Relaxed structures from a DFT study of atomic Cl adsorbed on Si(111), with one H on each top Si atom

They can include metastable forms and reference structures, such as a clean host or a free molecule. Learned potentials proposed many of the starting structures, and made any amorphous part.

A slab (ClH18Si54, net moment 1 μB), relaxed in r2SCAN+rVV10 with the first 27 atoms held:
73
Lattice="11.531 0 0 -5.7655 9.9862 0 0 0 27" pbc="T T F"
H 1.922 1.11 5
H 5.766 1.11 5
H 9.609 1.11 5
H 0 4.438 5
H 3.844 4.438 5
H 7.687 4.438 5
H -1.922 7.767 5
H 1.922 7.767 5
H 5.766 7.767 5
Si 1.922 1.11 6.496
Si 5.766 1.11 6.496
Si 9.609 1.11 6.496
Si 0 4.438 6.496
Si 3.844 4.438 6.496
Si 7.687 4.438 6.496
Si -1.922 7.767 6.496
Si 1.922 7.767 6.496
Si 5.766 7.767 6.496
Si 0 0 7.28
Si 3.844 0 7.28
Si 7.687 0 7.28
Si -1.922 3.329 7.28
Si 1.922 3.329 7.28
Si 5.766 3.329 7.28
Si -3.844 6.657 7.28
Si 0 6.657 7.28
Si 3.844 6.657 7.28
Si 7.694 0.004 9.629
Si 11.525 0.004 9.629
Si -1.922 3.335 9.63
Si 1.914 3.337 9.625
Si 5.774 3.336 9.625
Si 0.015 6.649 9.641
Si 7.674 6.648 9.642
Si 3.844 6.659 9.642
Si -1.922 9.968 9.602
Si 3.844 2.213 10.338
Si -0.002 2.224 10.419
Si 7.691 2.224 10.42
Si -1.921 5.554 10.422
Si -3.844 8.88 10.392
Si 0.001 8.881 10.392
Si 3.844 8.878 10.433
Si 1.943 5.54 10.466
Si 5.746 5.539 10.466
Si 3.845 2.168 12.644
Si -3.829 8.909 12.728
Si -0.011 8.909 12.728
Si -0.007 2.236 12.771
Si 7.696 2.237 12.772
Si -1.92 5.57 12.774
Si 1.919 5.556 12.84
Si 5.774 5.558 12.841
Si 3.844 8.878 12.788
Si 1.934 1.143 13.499
Si 5.755 1.143 13.499
Si 9.61 1.115 13.537
Si -1.92 7.8 13.514
Si 1.885 7.811 13.533
Si 5.804 7.813 13.535
Si -0.014 4.447 13.561
Si 7.707 4.447 13.562
Si 3.846 4.826 13.995
H 3.849 3.491 14.657
H 1.994 1.145 14.993
H 5.695 1.145 14.992
H 9.612 1.125 15.032
H -1.919 7.816 15.009
H 1.796 7.893 15.018
H 5.893 7.897 15.019
H -0.042 4.428 15.055
H 7.736 4.428 15.056
Cl 3.849 5.961 15.782

A slab (ClH18Si54, net moment 1 μB), relaxed in r2SCAN+rVV10 with the first 27 atoms held:
73
Lattice="11.531 0 0 -5.7655 9.9862 0 0 0 27" pbc="T T F"
H 1.922 1.11 5
H 5.766 1.11 5
H 9.609 1.11 5
H 0 4.438 5
H 3.844 4.438 5
H 7.687 4.438 5
H -1.922 7.767 5
H 1.922 7.767 5
H 5.766 7.767 5
Si 1.922 1.11 6.496
Si 5.766 1.11 6.496
Si 9.609 1.11 6.496
Si 0 4.438 6.496
Si 3.844 4.438 6.496
Si 7.687 4.438 6.496
Si -1.922 7.767 6.496
Si 1.922 7.767 6.496
Si 5.766 7.767 6.496
Si 0 0 7.28
Si 3.844 0 7.28
Si 7.687 0 7.28
Si -1.922 3.329 7.28
Si 1.922 3.329 7.28
Si 5.766 3.329 7.28
Si -3.844 6.657 7.28
Si 0 6.657 7.28
Si 3.844 6.657 7.28
Si 3.83 0.008 9.603
Si 7.7 0.004 9.625
Si -1.915 3.325 9.63
Si 1.922 3.345 9.642
Si 5.773 3.332 9.629
Si 0.004 6.646 9.625
Si 3.846 6.657 9.641
Si 7.689 6.65 9.629
Si 5.752 9.978 9.642
Si -0.002 8.879 10.338
Si 0.006 2.216 10.422
Si 3.849 2.217 10.393
Si 7.694 2.219 10.419
Si -1.918 5.543 10.42
Si 5.768 5.547 10.433
Si -3.839 8.874 10.393
Si 1.927 5.569 10.465
Si 3.828 8.863 10.465
Si -0.044 8.904 12.644
Si 3.867 2.192 12.73
Si -3.808 8.872 12.729
Si 0.021 2.209 12.774
Si 7.708 2.217 12.772
Si -1.908 5.533 12.772
Si 1.93 5.54 12.841
Si 5.769 5.547 12.788
Si 3.856 8.876 12.84
Si 1.952 1.093 13.515
Si 5.79 1.083 13.5
Si 3.867 4.384 13.535
Si 7.695 4.435 13.538
Si -1.885 7.761 13.5
Si 5.825 7.777 13.535
Si 9.627 1.119 13.561
Si 0.002 4.42 13.561
Si 2.261 7.573 13.995
H 1.1 8.241 14.649
H 5.764 1.026 14.993
H 1.966 1.084 15.01
H 3.895 4.267 15.02
H 7.704 4.43 15.033
H -1.849 7.812 14.993
H 5.942 7.811 15.019
H 9.625 1.151 15.055
H -0.027 4.405 15.055
Cl 3.24 7.014 15.788

A slab (ClH18Si54, net moment 1 μB), relaxed in r2SCAN+rVV10 with the first 27 atoms held:
73
Lattice="11.531 0 0 -5.7655 9.9862 0 0 0 27" pbc="T T F"
H 1.922 1.11 5
H 5.766 1.11 5
H 9.609 1.11 5
H 0 4.438 5
H 3.844 4.438 5
H 7.687 4.438 5
H -1.922 7.767 5
H 1.922 7.767 5
H 5.766 7.767 5
Si 1.922 1.11 6.496
Si 5.766 1.11 6.496
Si 9.609 1.11 6.496
Si 0 4.438 6.496
Si 3.844 4.438 6.496
Si 7.687 4.438 6.496
Si -1.922 7.767 6.496
Si 1.922 7.767 6.496
Si 5.766 7.767 6.496
Si 0 0 7.28
Si 3.844 0 7.28
Si 7.687 0 7.28
Si -1.922 3.329 7.28
Si 1.922 3.329 7.28
Si 5.766 3.329 7.28
Si -3.844 6.657 7.28
Si 0 6.657 7.28
Si 3.844 6.657 7.28
Si 0.001 0 9.629
Si 7.688 0 9.629
Si -1.921 3.328 9.63
Si 1.921 3.328 9.632
Si 5.766 3.328 9.632
Si -3.839 6.659 9.626
Si -0.004 6.66 9.627
Si 3.844 6.658 9.632
Si -1.921 9.98 9.626
Si 0 2.218 10.42
Si 3.844 2.213 10.411
Si 7.689 2.218 10.418
Si -1.921 5.546 10.417
Si 1.918 5.55 10.411
Si 5.771 5.55 10.41
Si -3.843 8.876 10.415
Si 0.002 8.877 10.418
Si 3.845 8.877 10.417
Si 0.002 2.218 12.771
Si 3.844 2.2 12.77
Si 7.69 2.217 12.769
Si -1.918 5.548 12.768
Si 1.906 5.556 12.769
Si 5.787 5.558 12.769
Si -3.84 8.877 12.765
Si 0.001 8.877 12.77
Si 3.845 8.877 12.769
Si 3.849 4.44 13.4
Si 1.918 1.105 13.541
Si 5.772 1.108 13.539
Si 9.611 1.109 13.534
Si -0.002 4.433 13.541
Si 7.697 4.434 13.535
Si -1.921 7.766 13.532
Si 1.924 7.772 13.537
Si 5.768 7.774 13.535
H 1.921 1.094 15.034
H 5.768 1.109 15.033
H 9.61 1.107 15.029
H -0.004 4.44 15.034
H 7.695 4.437 15.03
H -1.922 7.766 15.027
H 1.924 7.768 15.031
H 5.771 7.771 15.029
H 3.445 4.07 15.642
Cl 3.037 3.707 16.841
